Relaxed structures from a DFT study of these cases:
- I in place of one Ti atom 1.3 Å below the Al-terminated γ-TiAl(110) surface; indices of the four-atom cell
- I in place of one Ti atom 4.2 Å below the Al-terminated γ-TiAl(110) surface; indices of the four-atom cell

They can include metastable forms, forms that only their symmetry keeps from distorting, and reference structures, such as a clean host or a free molecule. Many lattices were held, and may come from another functional. Learned potentials proposed many of the starting structures, and made any amorphous part.

A slab (30 Al, 1 I and 23 Ti atoms), relaxed in rev-vdW-DF2 with the first 18 atoms held:
54
Lattice="8.5959 0 0 -2.7507 7.9604 0 0 0 24.7" pbc="T T F"
Al 4.298 0 5.5
Al -0.459 1.327 5.5
Al 3.381 2.654 5.5
Al -1.375 3.98 5.5
Al 2.464 5.307 5.5
Al -2.292 6.634 5.5
Ti 1.92 0.663 6.904
Ti 5.759 1.99 6.904
Ti 1.003 3.317 6.904
Ti 4.842 4.644 6.904
Ti 0.086 5.97 6.904
Ti 3.925 7.297 6.904
Al 4.298 0 8.307
Al -0.459 1.327 8.307
Al 3.381 2.654 8.307
Al -1.375 3.98 8.307
Al 2.464 5.307 8.307
Al -2.292 6.634 8.307
Ti 1.924 0.664 9.716
Ti 5.765 1.991 9.735
Ti 1.003 3.319 9.739
Ti 4.84 4.645 9.741
Ti 0.081 5.971 9.728
Ti 3.923 7.295 9.722
Al 4.29 0.001 11.113
Al -0.445 1.334 11.109
Al 3.374 2.652 11.122
Al -1.366 3.995 11.134
Al 2.449 5.302 11.127
Al -2.286 6.628 11.118
Ti 1.909 0.662 12.492
Ti 5.807 2.009 12.498
Ti 4.807 4.634 12.518
Ti 0.098 5.972 12.549
Ti 3.912 7.293 12.466
Ti 1 3.327 12.568
Al 4.28 0.003 13.903
Al -0.431 1.326 13.89
Al 3.367 2.642 13.9
Al -2.286 6.637 13.91
Al -1.356 4.003 13.966
Al 2.439 5.31 13.974
Ti 3.891 7.349 15.243
Ti 5.741 2.001 15.264
Ti 4.872 4.681 15.318
Ti 1.932 0.646 15.352
Ti 0.072 5.968 15.44
Al 4.338 0.072 16.612
Al -0.473 1.41 16.596
Al 3.38 2.743 16.618
Al 6.216 6.687 16.616
Al 2.865 5.492 16.828
Al 6.809 3.836 16.854
I 0.495 4.787 18.2

A slab (30 Al, 1 I and 23 Ti atoms), relaxed in rev-vdW-DF2 with the first 18 atoms held:
54
Lattice="8.5959 0 0 -2.7507 7.9604 0 0 0 24.7" pbc="T T F"
Al 4.298 0 5.5
Al -0.459 1.327 5.5
Al 3.381 2.654 5.5
Al -1.375 3.98 5.5
Al 2.464 5.307 5.5
Al -2.292 6.634 5.5
Ti 1.92 0.663 6.904
Ti 5.759 1.99 6.904
Ti 1.003 3.317 6.904
Ti 4.842 4.644 6.904
Ti 0.086 5.97 6.904
Ti 3.925 7.297 6.904
Al 4.298 0 8.307
Al -0.459 1.327 8.307
Al 3.381 2.654 8.307
Al -1.375 3.98 8.307
Al 2.464 5.307 8.307
Al -2.292 6.634 8.307
Ti 1.924 0.664 9.727
Ti 5.761 1.99 9.74
Ti 1.003 3.315 9.737
Ti 4.837 4.644 9.733
Ti 0.082 5.97 9.716
Ti 3.928 7.299 9.721
Al 4.291 0.007 11.118
Al -0.443 1.334 11.126
Al 3.371 2.64 11.132
Al -1.368 3.984 11.122
Al 2.449 5.302 11.109
Al -2.283 6.635 11.111
Ti 1.908 0.664 12.547
Ti 5.794 2.002 12.515
Ti 4.793 4.628 12.495
Ti 0.096 5.975 12.496
Ti 3.939 7.304 12.464
Ti 1.004 3.31 12.563
Al 4.29 -0.001 13.91
Al -1.361 3.995 13.905
Al 2.435 5.31 13.894
Al -2.273 6.636 13.902
Al -0.434 1.331 13.97
Al 3.36 2.636 13.963
Ti 4.857 4.647 15.249
Ti 3.96 7.261 15.232
Ti 5.724 1.964 15.308
Ti 1.934 0.667 15.438
Ti 0.072 5.99 15.366
Al 7.17 3.9 16.633
Al 2.509 5.259 16.606
Al 6.253 6.575 16.612
Al 1.638 7.921 16.616
Al 7.723 1.156 16.826
Al 3.799 2.822 16.85
I 1.505 1.868 18.174

A slab (30 Al, 1 I and 23 Ti atoms), relaxed in rev-vdW-DF2 with the first 18 atoms held:
54
Lattice="8.5959 0 0 -2.7507 7.9604 0 0 0 24.7" pbc="T T F"
Al 4.298 0 5.5
Al -0.459 1.327 5.5
Al 3.381 2.654 5.5
Al -1.375 3.98 5.5
Al 2.464 5.307 5.5
Al -2.292 6.634 5.5
Ti 1.92 0.663 6.904
Ti 5.759 1.99 6.904
Ti 1.003 3.317 6.904
Ti 4.842 4.644 6.904
Ti 0.086 5.97 6.904
Ti 3.925 7.297 6.904
Al 4.298 0 8.307
Al -0.459 1.327 8.307
Al 3.381 2.654 8.307
Al -1.375 3.98 8.307
Al 2.464 5.307 8.307
Al -2.292 6.634 8.307
Ti 1.922 0.663 9.725
Ti 5.76 1.988 9.733
Ti 1.003 3.317 9.725
Ti 4.841 4.646 9.733
Ti 0.083 5.97 9.724
Ti 3.925 7.297 9.727
Al -0.439 1.333 11.117
Al 3.368 2.645 11.122
Al -1.362 3.989 11.123
Al 2.445 5.301 11.117
Al -2.273 6.637 11.12
Al 1.528 7.957 11.12
Ti 5.793 1.998 12.483
Ti 4.809 4.636 12.483
Ti 3.925 7.297 12.463
Ti 1.905 0.674 12.552
Ti 1.003 3.317 12.554
Ti 0.1 5.96 12.552
Al -0.443 1.342 13.938
Al 3.363 2.662 13.928
Al -1.357 3.972 13.929
Al 2.449 5.292 13.938
Al -2.237 6.658 13.918
Al 1.492 7.937 13.918
Ti 3.925 7.297 15.148
Ti 5.705 1.946 15.191
Ti 4.896 4.688 15.19
Ti 1.904 0.773 15.443
Ti 0.101 5.86 15.444
Al 6.254 6.643 16.621
Al 1.597 7.951 16.621
Al 7.67 1.132 16.778
Al 3.831 2.831 16.757
Al 6.767 3.803 16.76
Al 2.932 5.501 16.778
I 1.002 3.318 17.267

A slab (30 Al, 1 I and 23 Ti atoms), relaxed in rev-vdW-DF2 with the first 18 atoms held:
54
Lattice="8.5959 0 0 -2.7507 7.9604 0 0 0 24.7" pbc="T T F"
Al 4.298 0 5.5
Al -0.459 1.327 5.5
Al 3.381 2.654 5.5
Al -1.375 3.98 5.5
Al 2.464 5.307 5.5
Al -2.292 6.634 5.5
Ti 1.92 0.663 6.904
Ti 5.759 1.99 6.904
Ti 1.003 3.317 6.904
Ti 4.842 4.644 6.904
Ti 0.086 5.97 6.904
Ti 3.925 7.297 6.904
Al 4.298 0 8.307
Al -0.459 1.327 8.307
Al 3.381 2.654 8.307
Al -1.375 3.98 8.307
Al 2.464 5.307 8.307
Al -2.292 6.634 8.307
Ti 1.97 0.667 9.727
Ti 0.953 3.313 9.727
Ti 4.854 4.659 9.709
Ti 0.086 5.97 9.692
Ti 3.913 7.282 9.709
Ti 5.759 1.99 9.855
Al -0.342 1.298 11.076
Al 3.264 2.681 11.076
Al -1.305 4.077 11.1
Al 2.466 5.312 11.14
Al 6.302 6.628 11.14
Al 1.477 7.863 11.1
I 5.76 1.99 12.544
Ti 1.854 0.639 12.552
Ti 1.069 3.341 12.552
Ti 4.834 4.584 12.553
Ti 0.086 5.97 12.558
Ti 3.934 7.356 12.553
Al -1.297 4.09 14.038
Al 2.454 5.309 13.997
Al -2.283 6.631 13.996
Al 1.47 7.85 14.039
Al -0.328 1.298 14.054
Al 3.25 2.682 14.055
Ti 5.759 1.99 15.253
Ti 4.849 4.669 15.428
Ti 3.919 7.271 15.428
Ti 1.985 0.673 15.484
Ti 0.938 3.307 15.484
Ti 0.086 5.97 15.535
Al 8.089 1.309 16.738
Al 3.429 2.671 16.739
Al 2.482 5.292 16.746
Al 6.285 6.648 16.746
Al 4.351 0.031 16.753
Al 7.167 3.949 16.752
